Relaxed crystal structures

Li2CuPb (F-43m), relaxed in r2SCAN:
{"group": "F-43m", "cell": {"a": 6.392}, "sites": [["Li", "4a", 0, 0, 0], ["Li", "4c", 0.25, 0.25, 0.25], ["Cu", "4b", 0.5, 0.5, 0.5], ["Pb", "4d", 0.75, 0.75, 0.75]]}

CuZn3 (Pmm2), relaxed in r2SCAN:
{"group": "Pmm2", "cell": {"a": 2.703, "b": 4.212, "c": 4.626}, "sites": [["Cu", "1a", 0, 0, 0], ["Zn", "1c", 0.5, 0, 0.5009], ["Zn", "1b", 0, 0.5, 0.3278], ["Zn", "1d", 0.5, 0.5, 0.8404]]}

Cu2ZnAl (Fm-3m), relaxed in r2SCAN:
{"group": "Fm-3m", "cell": {"a": 5.868}, "sites": [["Al", "4a", 0, 0, 0], ["Zn", "4b", 0.5, 0.5, 0.5], ["Cu", "8c", 0.25, 0.25, 0.25]]}

Cu2ZnAl (Fm-3m), relaxed in PBE:
{"group": "Fm-3m", "cell": {"a": 5.944}, "sites": [["Al", "4a", 0, 0, 0], ["Zn", "4b", 0.5, 0.5, 0.5], ["Cu", "8c", 0.25, 0.25, 0.25]]}

Ba3Cu (P-6m2), relaxed in r2SCAN:
{"group": "P-6m2", "cell": {"a": 4.503, "c": 11.719}, "sites": [["Cu", "1a", 0, 0, 0], ["Ba", "2h", "1/3", "2/3", 0.168], ["Ba", "1f", "2/3", "1/3", 0.5]]}

Ba2CuHg (R3m), relaxed in r2SCAN:
{"group": "R3m", "cell": {"a": 4.712, "c": 25.372}, "sites": [["Ba", "3a", 0, 0, 0.09], ["Ba", "3a", 0, 0, 0.9227], ["Cu", "3a", 0, 0, 0.3396], ["Hg", "3a", 0, 0, 0.6729]]}

Ba2CuZn (R3m), relaxed in r2SCAN:
{"group": "R3m", "cell": {"a": 4.529, "c": 25.646}, "sites": [["Ba", "3a", 0, 0, 0.0839], ["Ba", "3a", 0, 0, 0.9181], ["Cu", "3a", 0, 0, 0.3343], ["Zn", "3a", 0, 0, 0.6676]]}

Ra2CuHg (R3m), relaxed in r2SCAN:
{"group": "R3m", "cell": {"a": 4.779, "c": 26.289}, "sites": [["Ra", "3a", 0, 0, 0.0841], ["Ra", "3a", 0, 0, 0.9157], ["Cu", "3a", 0, 0, 0.3332], ["Hg", "3a", 0, 0, 0.6665]]}

Ra2CuCd (R3m), relaxed in r2SCAN:
{"group": "R3m", "cell": {"a": 4.792, "c": 26.556}, "sites": [["Ra", "3a", 0, 0, 0.0854], ["Ra", "3a", 0, 0, 0.9154], ["Cu", "3a", 0, 0, 0.3337], ["Cd", "3a", 0, 0, 0.667]]}

Ra2CuHg (Amm2), relaxed in r2SCAN:
{"group": "Amm2", "cell": {"a": 4.842, "b": 4.908, "c": 13.069}, "sites": [["Ra", "2a", 0, 0, 0.138], ["Cu", "2a", 0, 0, 0.4474], ["Ra", "2b", 0.5, 0, 0.8596], ["Hg", "2b", 0.5, 0, 0.5549]]}

Ra2CuZn (R3m), relaxed in r2SCAN:
{"group": "R3m", "cell": {"a": 4.612, "c": 26.342}, "sites": [["Ra", "3a", 0, 0, 0.0836], ["Ra", "3a", 0, 0, 0.9167], ["Cu", "3a", 0, 0, 0.3335], ["Zn", "3a", 0, 0, 0.6668]]}

Ra2CuCd (Cmcm), relaxed in r2SCAN:
{"group": "Cmcm", "cell": {"a": 4.442, "b": 32.545, "c": 4.419}, "sites": [["Cu", "4c", 0, 0.0158, 0.25], ["Cd", "4c", 0, 0.1284, 0.25], ["Ra", "4c", 0, 0.4388, 0.25], ["Ra", "4c", 0, 0.3082, 0.25]]}

Ra2CuCd (Pmmm), relaxed in r2SCAN:
{"group": "Pmmm", "cell": {"a": 4.405, "b": 4.484, "c": 32.31}, "sites": [["Ra", "1a", 0, 0, 0], ["Cu", "2t", 0.5, 0.5, 0.0398], ["Cu", "2r", 0, 0.5, 0.0757], ["Ra", "2s", 0.5, 0, 0.1207], ["Cd", "2r", 0, 0.5, 0.1877], ["Ra", "2s", 0.5, 0, 0.2513], ["Ra", "2r", 0, 0.5, 0.3686], ["Cd", "2s", 0.5, 0, 0.4309], ["Ra", "1g", 0, 0.5, 0.5]]}
